Relaxed structures: Pm-3m TaIr3(100) on I4/mmm NbPd3(001)

1 cell of TaIr3(100) on 1 of NbPd3(001), with [001] along [100]; the film is strained by +0.3% and +0.3% in the plane and +0.0% along its normal. The learned potential PET-MAD placed the film on the substrate, for up to three pairs of terminations. DFT then relaxed up to 6 Å on each side of the interface, with the rest of the substrate held and the rest of the film rigid, and the same atoms of each slab alone.

The interface (9 Ir, 3 Nb, 9 Pd and 3 Ta atoms), relaxed in r2SCAN+rVV10:
24
Lattice="3.8963 0 0 0 3.8963 0 0 0 34.56" pbc="T T F"
Pd 1.95 0.003 6.552
Pd 0.002 1.951 6.552
Nb 0.003 0.004 8.4
Pd 1.947 1.95 8.42
Pd 1.95 0.001 10.427
Pd 0.002 1.949 10.428
Pd 0.001 0 12.412
Nb 1.95 1.948 12.41
Pd 1.949 0.001 14.401
Pd 0.001 1.949 14.401
Nb 0.001 0.001 16.401
Pd 1.95 1.949 16.45
Ir 1.949 0.001 18.357
Ir 0.001 1.949 18.357
Ta 0.001 0.001 20.268
Ir 1.95 1.949 20.278
Ir 1.949 0 22.231
Ir 0.001 1.949 22.232
Ta 0.001 0.001 24.125
Ir 1.949 1.949 24.172
Ir 1.951 0 26.131
Ir 0.004 1.945 26.133
Ta 0.005 0 28
Ir 1.955 1.943 28.01

The strained slab of Pm-3m TaIr3(100) alone (9 Ir and 3 Ta atoms), relaxed in r2SCAN+rVV10:
12
Lattice="3.8963 0 0 0 3.8963 0 0 0 23.04" pbc="T T F"
Ir 1.948 0 6.747
Ir 0.001 1.949 6.747
Ta 0 0.001 8.501
Ir 1.948 1.949 8.583
Ir 1.948 0.001 10.534
Ir 0 1.949 10.535
Ta 3.896 0.001 12.415
Ir 1.948 1.949 12.462
Ir 1.95 0.001 14.421
Ir 0.003 1.946 14.423
Ta 0.004 0.001 16.291
Ir 1.954 1.944 16.3

The interface (9 Ir, 3 Nb, 9 Pd and 3 Ta atoms), relaxed in r2SCAN+rVV10:
24
Lattice="3.8963 0 0 0 3.8963 0 0 0 34.56" pbc="T T F"
Pd 1.95 0.003 6.505
Pd 0.002 1.951 6.505
Nb 0.003 0.004 8.353
Pd 1.947 1.95 8.373
Pd 1.95 0.001 10.38
Pd 0.002 1.949 10.38
Nb 1.949 1.948 12.348
Pd 0.001 0 12.372
Pd 1.948 0 14.355
Pd 0 1.948 14.377
Nb 0.001 3.896 16.277
Pd 1.948 1.947 16.515
Ir 1.937 3.895 18.43
Ta 3.888 1.947 18.598
Ir 1.94 1.947 20.399
Ir 3.888 3.895 20.427
Ta 3.888 1.947 22.418
Ir 1.94 3.895 22.363
Ir 1.94 1.948 24.295
Ir 3.888 3.894 24.297
Ta 3.89 1.948 26.309
Ir 1.939 3.894 26.265
Ir 3.89 0.001 28.089
Ir 1.944 1.945 28.089

The strained slab of Pm-3m TaIr3(100) alone (9 Ir and 3 Ta atoms), relaxed in r2SCAN+rVV10:
12
Lattice="3.8963 0 0 0 3.8963 0 0 0 23.04" pbc="T T F"
Ta 3.883 1.947 6.781
Ir 1.935 3.893 6.75
Ir 1.935 1.946 8.623
Ir 3.883 3.894 8.623
Ta 3.883 1.946 10.613
Ir 1.935 3.894 10.594
Ir 1.934 1.946 12.508
Ir 3.883 3.893 12.509
Ta 3.885 1.947 14.521
Ir 1.934 3.893 14.478
Ir 1.939 1.944 16.302
Ir 3.885 3.896 16.302
